Relaxed structures from a DFT study of these cases:
- ZrCl4 adsorbed on amorphous HfO2 with 6.7 OH per nm²
- the reaction ZrCl4 → ZrCl3* + Cl* on amorphous HfO2 with 6.7 OH per nm²
- the reaction O-H* + ZrCl4 → O-ZrCl3* + HCl on amorphous HfO2 with 6.7 OH per nm²

They can include metastable forms and reference structures, such as a clean host or a free molecule. Learned potentials proposed many of the starting structures, and made any amorphous part.

A slab (Cl4H14Hf28O63Zr), relaxed in r2SCAN+rVV10 with the first 49 atoms held:
110
Lattice="11.0452 0 0 -0.3012 10.8186 0 0 0 32.5" pbc="T T F"
H 3.936 6.808 6
O 4.146 7.474 6.655
H 0.503 1.544 7.021
H 2.618 3.776 7.006
O 1.034 0.885 7.479
O 1.971 3.436 7.627
H 6.892 8.544 7.691
O 1.544 9.102 7.87
O 9.528 8.735 8.066
Hf 3.057 7.979 8.209
H 4.377 10.627 8.22
O 2.018 6.307 8.3
O 4.565 9.685 8.312
O 6.901 8.256 8.61
Hf -0.088 9.996 8.558
O 10.165 4.413 8.75
Hf 2.333 1.742 8.914
O 4.261 1.958 8.916
Hf 1.026 4.792 8.981
H 6.879 6.044 8.958
O 9.872 0.572 9.287
O 6.962 5.309 9.578
O 7.57 2.533 9.751
Hf 8.725 8.243 9.782
O 1.72 0.124 9.932
Hf 5.617 9.168 10.042
O 1.548 3.061 10.13
Hf 8.717 4.309 10.109
O 3.958 7.954 10.117
Hf 5.618 2.347 10.356
O 9.403 6.454 10.39
O 10.53 9.066 10.431
O 5.564 0.263 10.567
Hf 8.797 1.012 10.78
O 7.66 9.826 10.836
O 0.983 5.385 10.872
O 5.046 4.194 10.951
O 6.887 7.56 10.973
O 9.74 2.813 11.216
Hf 6.206 5.764 11.69
O 1.466 8.172 11.661
Hf 0.732 10.249 11.7
Hf -0.152 6.857 11.828
Hf 0.517 3.438 11.92
O 7.726 4.499 11.956
O 4.279 2.08 12.061
O 6.846 1.814 12.203
Hf 3.387 7.977 12.179
O 5.192 9.052 12.168
O 9.951 0.17 12.264
O 0.977 1.476 12.333
O 4.179 6.118 12.329
Hf 5.165 0.306 12.643
O 10.291 5.038 12.583
O 2.798 10.18 12.555
Hf 4.016 4.005 12.755
O 9.4 8.114 12.795
Hf 7.382 8.684 12.765
O 2.083 3.862 13.16
O 6.78 6.849 13.491
O 6.691 10.447 13.515
Hf 7.476 3.122 13.605
O 5.766 4.244 13.587
O 0.45 9.913 13.726
O 0.403 6.868 13.893
Hf 10.781 1.064 13.983
O -0.084 3.151 14.212
O 3.032 8.119 14.247
O 8.85 1.727 14.282
O 4.429 0.181 14.534
Hf 10.224 5.152 14.566
Hf 10.156 8.61 14.749
O 8.275 4.703 14.782
Hf 2.252 10.099 14.761
H 5.774 4.856 14.859
O 7.906 8.745 14.894
O 6.516 1.863 15.03
O 3.196 5.21 14.977
O 1.565 1.232 15.061
Hf 7.909 0.144 15.168
Hf 1.839 3.325 15.157
O 3.881 2.89 15.305
Hf 7.436 6.642 15.415
Hf 1.918 6.815 15.36
O 9.615 10.521 15.381
O 9.474 6.846 15.539
O 0.748 5.047 15.801
O 5.851 5.289 15.793
O 0.99 8.623 15.845
Hf 4.917 1.366 16.101
H 5.72 8.503 16.517
Hf 4.162 4.7 16.73
O 3.144 10.687 16.688
O 6.6 0.074 16.807
O 6.16 7.689 16.793
O 2.976 6.468 17.134
O 2.376 3.59 17.236
H 2.728 10.504 17.536
O 5.123 2.902 17.575
H 6.476 10.389 17.623
H 1.704 4.112 17.691
H 3.15 7.036 17.902
Cl 8.07 5.814 17.961
H 5.935 3.035 18.075
O 4.994 5.544 18.522
Zr 6.242 7.287 18.908
Cl 4.204 8.618 19.125
Cl 7.68 9.244 19.14
H 5.067 4.961 19.287
Cl 6.497 6.409 21.106

A slab (Cl4H14Hf28O63Zr), relaxed in r2SCAN+rVV10 with the first 49 atoms held:
110
Lattice="11.0452 0 0 -0.3012 10.8186 0 0 0 32.5" pbc="T T F"
H 3.936 6.808 6
O 4.146 7.474 6.655
H 0.503 1.544 7.021
H 2.618 3.776 7.006
O 1.034 0.885 7.479
O 1.971 3.436 7.627
H 6.892 8.544 7.691
O 1.544 9.102 7.87
O 9.528 8.735 8.066
Hf 3.057 7.979 8.209
H 4.377 10.627 8.22
O 2.018 6.307 8.3
O 4.565 9.685 8.312
O 6.901 8.256 8.61
Hf -0.088 9.996 8.558
O 10.165 4.413 8.75
Hf 2.333 1.742 8.914
O 4.261 1.958 8.916
Hf 1.026 4.792 8.981
H 6.879 6.044 8.958
O 9.872 0.572 9.287
O 6.962 5.309 9.578
O 7.57 2.533 9.751
Hf 8.725 8.243 9.782
O 1.72 0.124 9.932
Hf 5.617 9.168 10.042
O 1.548 3.061 10.13
Hf 8.717 4.309 10.109
O 3.958 7.954 10.117
Hf 5.618 2.347 10.356
O 9.403 6.454 10.39
O 10.53 9.066 10.431
O 5.564 0.263 10.567
Hf 8.797 1.012 10.78
O 7.66 9.826 10.836
O 0.983 5.385 10.872
O 5.046 4.194 10.951
O 6.887 7.56 10.973
O 9.74 2.813 11.216
Hf 6.206 5.764 11.69
O 1.466 8.172 11.661
Hf 0.732 10.249 11.7
Hf -0.152 6.857 11.828
Hf 0.517 3.438 11.92
O 7.726 4.499 11.956
O 4.279 2.08 12.061
O 6.846 1.814 12.203
Hf 3.387 7.977 12.179
O 5.192 9.052 12.168
O 9.963 0.154 12.237
O 0.981 1.472 12.322
O 4.183 6.112 12.333
O 2.819 10.169 12.544
O 10.292 5.036 12.587
Hf 5.148 0.3 12.655
Hf 7.382 8.71 12.749
Hf 4.011 4.005 12.757
O 9.406 8.092 12.788
O 2.085 3.813 13.164
O 6.758 6.88 13.472
O 6.671 10.442 13.544
Hf 7.455 3.106 13.641
O 5.743 4.196 13.655
O 0.471 9.888 13.705
O 0.401 6.857 13.892
Hf 10.77 1.061 13.953
O 8.832 1.706 14.245
O 10.945 3.148 14.218
O 3.059 8.121 14.254
O 4.377 0.297 14.532
Hf 10.22 5.135 14.569
Hf 10.18 8.582 14.732
Hf 2.249 10.122 14.74
O 8.259 4.71 14.803
H 5.777 4.975 14.873
O 3.207 5.175 14.921
O 7.945 8.73 14.857
O 1.538 1.225 15.053
Hf 7.944 0.125 15.219
Hf 1.838 3.29 15.169
O 6.6 1.794 15.281
Hf 1.922 6.811 15.341
O 9.661 10.493 15.268
O 3.863 2.841 15.395
Hf 7.461 6.717 15.384
O 9.487 6.821 15.615
H 5.354 9.588 15.649
O 0.759 5.049 15.784
O 5.827 5.47 15.775
O 0.991 8.588 15.836
Hf 4.916 1.312 16.265
O 5.851 10.128 16.28
Hf 4.152 4.688 16.661
O 3.057 10.614 16.652
O 2.978 6.429 17.128
O 6.751 7.574 17.139
O 2.346 3.652 17.249
O 5.179 3.066 17.462
H 2.676 10.393 17.506
H 1.672 4.216 17.646
Cl 8.522 -0.001 17.774
H 3.208 7.085 17.811
H 5.957 6.206 17.996
Zr 6.347 9.125 18.223
H 5.659 3.074 18.294
O 5.311 5.576 18.406
Cl 5.423 0.592 18.798
H 4.858 6.141 19.056
Cl 4.17 8.325 19.153
Cl 7.536 8.56 20.194

A slab (Cl4H14Hf28O63Zr), relaxed in r2SCAN+rVV10 with the first 49 atoms held:
110
Lattice="11.0452 0 0 -0.3012 10.8186 0 0 0 32.5" pbc="T T F"
H 3.936 6.808 6
O 4.146 7.474 6.655
H 0.503 1.544 7.021
H 2.618 3.776 7.006
O 1.034 0.885 7.479
O 1.971 3.436 7.627
H 6.892 8.544 7.691
O 1.544 9.102 7.87
O 9.528 8.735 8.066
Hf 3.057 7.979 8.209
H 4.377 10.627 8.22
O 2.018 6.307 8.3
O 4.565 9.685 8.312
O 6.901 8.256 8.61
Hf -0.088 9.996 8.558
O 10.165 4.413 8.75
Hf 2.333 1.742 8.914
O 4.261 1.958 8.916
Hf 1.026 4.792 8.981
H 6.879 6.044 8.958
O 9.872 0.572 9.287
O 6.962 5.309 9.578
O 7.57 2.533 9.751
Hf 8.725 8.243 9.782
O 1.72 0.124 9.932
Hf 5.617 9.168 10.042
O 1.548 3.061 10.13
Hf 8.717 4.309 10.109
O 3.958 7.954 10.117
Hf 5.618 2.347 10.356
O 9.403 6.454 10.39
O 10.53 9.066 10.431
O 5.564 0.263 10.567
Hf 8.797 1.012 10.78
O 7.66 9.826 10.836
O 0.983 5.385 10.872
O 5.046 4.194 10.951
O 6.887 7.56 10.973
O 9.74 2.813 11.216
Hf 6.206 5.764 11.69
O 1.466 8.172 11.661
Hf 0.732 10.249 11.7
Hf -0.152 6.857 11.828
Hf 0.517 3.438 11.92
O 7.726 4.499 11.956
O 4.279 2.08 12.061
O 6.846 1.814 12.203
Hf 3.387 7.977 12.179
O 5.192 9.052 12.168
O 9.963 0.154 12.236
O 0.981 1.471 12.321
O 4.182 6.113 12.333
O 2.818 10.169 12.545
O 10.292 5.036 12.588
Hf 5.148 0.3 12.655
Hf 7.382 8.71 12.749
Hf 4.012 4.005 12.758
O 9.406 8.092 12.788
O 2.085 3.814 13.163
O 6.758 6.881 13.472
O 6.671 10.443 13.543
Hf 7.455 3.106 13.641
O 5.744 4.198 13.654
O 0.471 9.888 13.705
O 0.401 6.857 13.893
Hf 10.771 1.061 13.952
O 8.833 1.706 14.244
O 10.946 3.148 14.217
O 3.058 8.121 14.254
O 4.378 0.295 14.533
Hf 10.22 5.135 14.57
Hf 10.18 8.582 14.732
Hf 2.249 10.123 14.739
O 8.26 4.709 14.803
H 5.778 4.977 14.87
O 3.207 5.175 14.92
O 7.946 8.73 14.857
O 1.538 1.224 15.052
Hf 7.944 0.125 15.219
Hf 1.839 3.29 15.167
O 6.601 1.795 15.279
Hf 1.922 6.812 15.343
O 9.661 10.493 15.267
O 3.866 2.842 15.39
Hf 7.461 6.718 15.384
O 9.487 6.821 15.615
H 5.356 9.59 15.647
O 0.76 5.047 15.785
O 5.826 5.472 15.774
O 0.991 8.588 15.837
Hf 4.916 1.313 16.263
O 5.851 10.13 16.279
Hf 4.153 4.689 16.659
O 3.056 10.62 16.652
O 2.978 6.428 17.129
O 6.749 7.576 17.137
O 2.35 3.644 17.247
O 5.18 3.068 17.459
H 2.665 10.415 17.506
H 1.673 4.197 17.653
Cl 8.523 0.001 17.773
H 3.21 7.084 17.812
H 5.957 6.212 17.993
Zr 6.347 9.127 18.223
H 5.665 3.077 18.289
O 5.313 5.578 18.403
Cl 5.423 0.594 18.797
H 4.863 6.135 19.06
Cl 4.172 8.327 19.154
Cl 7.54 8.559 20.19

A slab (Cl4H14Hf28O63Zr), relaxed in r2SCAN+rVV10 with the first 49 atoms held:
110
Lattice="11.0452 0 0 -0.3012 10.8186 0 0 0 32.5" pbc="T T F"
H 3.936 6.808 6
O 4.146 7.474 6.655
H 0.503 1.544 7.021
H 2.618 3.776 7.006
O 1.034 0.885 7.479
O 1.971 3.436 7.627
H 6.892 8.544 7.691
O 1.544 9.102 7.87
O 9.528 8.735 8.066
Hf 3.057 7.979 8.209
H 4.377 10.627 8.22
O 2.018 6.307 8.3
O 4.565 9.685 8.312
O 6.901 8.256 8.61
Hf -0.088 9.996 8.558
O 10.165 4.413 8.75
Hf 2.333 1.742 8.914
O 4.261 1.958 8.916
Hf 1.026 4.792 8.981
H 6.879 6.044 8.958
O 9.872 0.572 9.287
O 6.962 5.309 9.578
O 7.57 2.533 9.751
Hf 8.725 8.243 9.782
O 1.72 0.124 9.932
Hf 5.617 9.168 10.042
O 1.548 3.061 10.13
Hf 8.717 4.309 10.109
O 3.958 7.954 10.117
Hf 5.618 2.347 10.356
O 9.403 6.454 10.39
O 10.53 9.066 10.431
O 5.564 0.263 10.567
Hf 8.797 1.012 10.78
O 7.66 9.826 10.836
O 0.983 5.385 10.872
O 5.046 4.194 10.951
O 6.887 7.56 10.973
O 9.74 2.813 11.216
Hf 6.206 5.764 11.69
O 1.466 8.172 11.661
Hf 0.732 10.249 11.7
Hf -0.152 6.857 11.828
Hf 0.517 3.438 11.92
O 7.726 4.499 11.956
O 4.279 2.08 12.061
O 6.846 1.814 12.203
Hf 3.387 7.977 12.179
O 5.192 9.052 12.168
O 9.951 0.17 12.264
O 0.977 1.476 12.333
O 4.178 6.118 12.327
Hf 5.165 0.306 12.643
O 10.291 5.038 12.583
O 2.798 10.18 12.554
Hf 4.016 4.005 12.754
O 9.4 8.113 12.795
Hf 7.382 8.683 12.765
O 2.083 3.862 13.161
O 6.781 6.849 13.491
O 6.691 10.447 13.515
Hf 7.476 3.122 13.605
O 5.766 4.243 13.588
O 0.45 9.913 13.726
O 0.403 6.868 13.893
Hf 10.781 1.064 13.983
O -0.084 3.151 14.212
O 3.032 8.119 14.247
O 8.85 1.726 14.283
O 4.429 0.181 14.534
Hf 10.224 5.152 14.565
Hf 10.156 8.61 14.75
O 8.275 4.703 14.781
Hf 2.251 10.099 14.761
H 5.773 4.855 14.86
O 7.906 8.745 14.893
O 6.516 1.863 15.031
O 3.197 5.209 14.977
O 1.564 1.232 15.061
Hf 7.91 0.144 15.169
Hf 1.839 3.324 15.158
O 3.88 2.889 15.307
Hf 7.436 6.641 15.415
Hf 1.918 6.815 15.36
O 9.615 10.521 15.381
O 9.474 6.845 15.539
O 0.748 5.048 15.8
O 5.851 5.288 15.794
O 0.99 8.623 15.844
Hf 4.917 1.366 16.102
H 5.728 8.505 16.519
Hf 4.162 4.699 16.731
O 3.143 10.687 16.688
O 6.6 0.071 16.807
O 6.161 7.687 16.793
O 2.975 6.468 17.135
O 2.373 3.594 17.237
H 2.726 10.504 17.535
O 5.121 2.901 17.576
H 6.477 10.388 17.623
H 1.7 4.121 17.684
H 3.151 7.037 17.901
Cl 8.069 5.81 17.962
H 5.929 3.032 18.082
O 4.994 5.543 18.522
Zr 6.244 7.285 18.908
Cl 4.208 8.618 19.125
Cl 7.684 9.241 19.139
H 5.063 4.963 19.289
Cl 6.497 6.409 21.107

A slab (Cl4H14Hf28O63Zr), relaxed in r2SCAN+rVV10 with the first 49 atoms held:
110
Lattice="11.0452 0 0 -0.3012 10.8186 0 0 0 32.5" pbc="T T F"
H 3.936 6.808 6
O 4.146 7.474 6.655
H 0.503 1.544 7.021
H 2.618 3.776 7.006
O 1.034 0.885 7.479
O 1.971 3.436 7.627
H 6.892 8.544 7.691
O 1.544 9.102 7.87
O 9.528 8.735 8.066
Hf 3.057 7.979 8.209
H 4.377 10.627 8.22
O 2.018 6.307 8.3
O 4.565 9.685 8.312
O 6.901 8.256 8.61
Hf -0.088 9.996 8.558
O 10.165 4.413 8.75
Hf 2.333 1.742 8.914
O 4.261 1.958 8.916
Hf 1.026 4.792 8.981
H 6.879 6.044 8.958
O 9.872 0.572 9.287
O 6.962 5.309 9.578
O 7.57 2.533 9.751
Hf 8.725 8.243 9.782
O 1.72 0.124 9.932
Hf 5.617 9.168 10.042
O 1.548 3.061 10.13
Hf 8.717 4.309 10.109
O 3.958 7.954 10.117
Hf 5.618 2.347 10.356
O 9.403 6.454 10.39
O 10.53 9.066 10.431
O 5.564 0.263 10.567
Hf 8.797 1.012 10.78
O 7.66 9.826 10.836
O 0.983 5.385 10.872
O 5.046 4.194 10.951
O 6.887 7.56 10.973
O 9.74 2.813 11.216
Hf 6.206 5.764 11.69
O 1.466 8.172 11.661
Hf 0.732 10.249 11.7
Hf -0.152 6.857 11.828
Hf 0.517 3.438 11.92
O 7.726 4.499 11.956
O 4.279 2.08 12.061
O 6.846 1.814 12.203
Hf 3.387 7.977 12.179
O 5.192 9.052 12.168
O 9.962 0.154 12.238
O 0.982 1.471 12.322
O 4.181 6.111 12.333
O 2.817 10.167 12.544
O 10.292 5.036 12.589
Hf 5.149 0.3 12.654
Hf 7.381 8.711 12.749
Hf 4.016 4.006 12.76
O 9.407 8.088 12.783
O 2.088 3.816 13.164
O 6.75 6.883 13.475
O 6.669 10.444 13.542
Hf 7.451 3.106 13.644
O 5.743 4.201 13.665
O 0.469 9.887 13.705
O 0.4 6.856 13.894
Hf 10.771 1.06 13.954
O 8.834 1.707 14.245
O 10.948 3.148 14.217
O 3.057 8.118 14.253
O 4.374 0.295 14.53
Hf 10.219 5.135 14.57
Hf 10.177 8.581 14.73
Hf 2.247 10.118 14.736
O 8.262 4.703 14.806
O 7.955 8.737 14.842
H 5.785 4.962 14.918
O 3.207 5.171 14.935
O 1.54 1.224 15.051
Hf 7.947 0.127 15.216
Hf 1.838 3.29 15.165
O 6.594 1.797 15.268
Hf 1.922 6.809 15.342
O 9.664 10.495 15.275
O 3.869 2.842 15.398
Hf 7.457 6.716 15.384
O 9.483 6.821 15.616
H 5.369 9.585 15.655
O 0.758 5.045 15.787
O 5.837 5.451 15.822
O 0.991 8.585 15.837
Hf 4.917 1.303 16.258
O 5.854 10.142 16.281
O 3.054 10.609 16.647
Hf 4.144 4.668 16.677
O 2.985 6.428 17.128
O 6.786 7.634 17.092
O 2.341 3.628 17.253
O 5.208 3.05 17.475
H 2.652 10.416 17.498
H 1.668 4.181 17.665
Cl 8.497 0.072 17.778
H 3.169 7.073 17.831
Zr 6.384 9.115 18.211
H 5.458 2.919 18.394
O 5.054 5.418 18.607
H 6.018 5.368 18.616
Cl 5.361 0.553 18.814
H 4.838 6.329 18.921
Cl 4.246 8.248 19.202
Cl 7.654 8.507 20.127

A slab (Cl4H14Hf28O63Zr), relaxed in r2SCAN+rVV10 with the first 49 atoms held:
110
Lattice="11.0452 0 0 -0.3012 10.8186 0 0 0 32.5" pbc="T T F"
H 3.936 6.808 6
O 4.146 7.474 6.655
H 0.503 1.544 7.021
H 2.618 3.776 7.006
O 1.034 0.885 7.479
O 1.971 3.436 7.627
H 6.892 8.544 7.691
O 1.544 9.102 7.87
O 9.528 8.735 8.066
Hf 3.057 7.979 8.209
H 4.377 10.627 8.22
O 2.018 6.307 8.3
O 4.565 9.685 8.312
O 6.901 8.256 8.61
Hf -0.088 9.996 8.558
O 10.165 4.413 8.75
Hf 2.333 1.742 8.914
O 4.261 1.958 8.916
Hf 1.026 4.792 8.981
H 6.879 6.044 8.958
O 9.872 0.572 9.287
O 6.962 5.309 9.578
O 7.57 2.533 9.751
Hf 8.725 8.243 9.782
O 1.72 0.124 9.932
Hf 5.617 9.168 10.042
O 1.548 3.061 10.13
Hf 8.717 4.309 10.109
O 3.958 7.954 10.117
Hf 5.618 2.347 10.356
O 9.403 6.454 10.39
O 10.53 9.066 10.431
O 5.564 0.263 10.567
Hf 8.797 1.012 10.78
O 7.66 9.826 10.836
O 0.983 5.385 10.872
O 5.046 4.194 10.951
O 6.887 7.56 10.973
O 9.74 2.813 11.216
Hf 6.206 5.764 11.69
O 1.466 8.172 11.661
Hf 0.732 10.249 11.7
Hf -0.152 6.857 11.828
Hf 0.517 3.438 11.92
O 7.726 4.499 11.956
O 4.279 2.08 12.061
O 6.846 1.814 12.203
Hf 3.387 7.977 12.179
O 5.192 9.052 12.168
O 9.956 0.152 12.253
O 0.968 1.471 12.332
O 4.176 6.111 12.327
O 10.297 5.032 12.607
O 2.809 10.168 12.56
Hf 5.178 0.308 12.658
Hf 4.007 4.012 12.731
Hf 7.39 8.698 12.744
O 9.416 8.092 12.778
O 2.093 3.782 13.184
O 6.769 6.875 13.47
O 6.702 10.452 13.499
Hf 7.462 3.115 13.609
O 5.719 4.208 13.656
O 0.455 9.892 13.722
O 0.4 6.856 13.904
Hf 10.772 1.056 13.983
O 8.849 1.732 14.232
O 10.953 3.146 14.247
O 3.021 8.091 14.239
O 4.392 0.243 14.54
Hf 10.193 5.134 14.596
Hf 10.162 8.593 14.737
Hf 2.252 10.092 14.744
O 8.233 4.683 14.834
O 7.961 8.761 14.823
H 5.706 5.093 14.855
O 3.182 5.129 14.966
O 1.548 1.211 15.072
O 6.533 1.805 15.052
Hf 7.926 0.137 15.173
Hf 1.812 3.293 15.2
Hf 1.909 6.811 15.363
Hf 7.435 6.753 15.415
O 9.643 10.511 15.369
O 3.836 2.792 15.564
O 9.477 6.837 15.598
O 0.74 5.053 15.81
O 5.747 5.571 15.762
O 0.99 8.582 15.859
Hf 4.968 1.205 16.212
H 6.525 3.377 16.316
O 6.147 10.492 16.542
Hf 4.16 4.605 16.649
O 3.101 10.565 16.668
H 6.158 9.545 16.832
O 6.686 7.838 16.947
O 5.872 3.23 17.022
O 3.074 6.443 17.115
O 2.342 3.646 17.289
H 2.592 10.526 17.482
H 6.339 7.377 17.717
H 1.701 4.195 17.754
Cl 8.507 1.689 17.889
H 3.142 6.918 17.946
Cl 8.193 5.143 18.275
Cl 4.978 1.364 18.888
Zr 6.872 3.205 18.913
Cl 4.869 4.948 19.155
O 7.065 2.999 20.795
H 6.761 2.784 21.676

A slab (Cl3H13Hf28O63Zr), relaxed in r2SCAN+rVV10 with the first 49 atoms held:
108
Lattice="11.0452 0 0 -0.3012 10.8186 0 0 0 32.5" pbc="T T F"
H 3.936 6.808 6
O 4.147 7.473 6.655
H 0.503 1.544 7.021
H 2.618 3.776 7.005
O 1.034 0.885 7.479
O 1.971 3.436 7.627
H 6.892 8.544 7.691
O 1.544 9.102 7.869
O 9.528 8.735 8.066
Hf 3.057 7.979 8.209
H 4.377 10.627 8.22
O 2.018 6.307 8.3
O 4.565 9.685 8.312
O 6.901 8.257 8.61
Hf -0.088 9.996 8.559
O 10.165 4.413 8.75
Hf 2.333 1.742 8.914
O 4.261 1.958 8.916
Hf 1.026 4.792 8.981
H 6.879 6.044 8.958
O 9.872 0.572 9.287
O 6.962 5.309 9.578
O 7.571 2.533 9.751
Hf 8.725 8.243 9.782
O 1.72 0.124 9.932
Hf 5.617 9.168 10.042
O 1.548 3.061 10.13
Hf 8.717 4.309 10.109
O 3.958 7.954 10.117
Hf 5.618 2.347 10.356
O 9.403 6.454 10.389
O 10.53 9.066 10.431
O 5.564 0.263 10.567
Hf 8.797 1.012 10.78
O 7.66 9.826 10.836
O 0.983 5.385 10.872
O 5.046 4.194 10.951
O 6.887 7.56 10.973
O 9.74 2.813 11.216
Hf 6.206 5.764 11.69
O 1.466 8.172 11.661
Hf 0.733 10.249 11.7
Hf -0.152 6.857 11.828
Hf 0.517 3.438 11.92
O 7.726 4.499 11.956
O 4.279 2.079 12.061
O 6.846 1.814 12.203
Hf 3.387 7.977 12.179
O 5.192 9.052 12.168
O 9.948 0.17 12.267
O 0.976 1.477 12.335
O 4.18 6.118 12.334
Hf 5.16 0.302 12.642
O 10.292 5.037 12.582
O 2.796 10.18 12.551
Hf 4.021 4 12.762
O 9.405 8.111 12.79
Hf 7.385 8.688 12.76
O 2.085 3.878 13.157
O 6.788 6.852 13.485
O 6.691 10.451 13.511
Hf 7.464 3.125 13.608
O 5.765 4.257 13.606
O 0.447 9.915 13.726
O 0.404 6.866 13.895
Hf 10.779 1.066 13.986
O -0.082 3.153 14.209
O 3.023 8.118 14.247
O 8.846 1.728 14.285
O 4.431 0.16 14.534
Hf 10.232 5.15 14.564
Hf 10.158 8.614 14.743
O 8.277 4.709 14.775
Hf 2.248 10.097 14.762
H 5.714 4.953 14.883
O 7.915 8.746 14.869
O 6.521 1.857 15.039
O 3.178 5.212 15.012
O 1.562 1.232 15.062
Hf 7.9 0.145 15.167
Hf 1.843 3.333 15.156
O 3.882 2.888 15.276
Hf 7.473 6.626 15.394
Hf 1.915 6.813 15.366
O 9.609 10.523 15.388
O 9.494 6.847 15.555
O 0.74 5.047 15.808
O 5.798 5.399 15.802
O 0.983 8.632 15.847
Hf 4.902 1.372 16.088
O 3.132 10.694 16.694
O 6.574 0.056 16.809
Hf 4.145 4.691 16.793
H 5.99 8.417 16.778
O 6.595 7.7 17.003
O 2.345 3.585 17.236
O 2.948 6.492 17.162
H 2.651 10.6 17.521
O 5.066 2.868 17.565
H 6.173 10.288 17.572
H 1.663 4.106 17.676
Cl 8.163 5.495 17.944
H 3.089 7.027 17.952
H 5.592 2.991 18.36
O 4.929 5.431 18.539
Zr 6.215 6.735 18.892
Cl 4.808 8.772 19.096
Cl 6.972 6.654 21.141
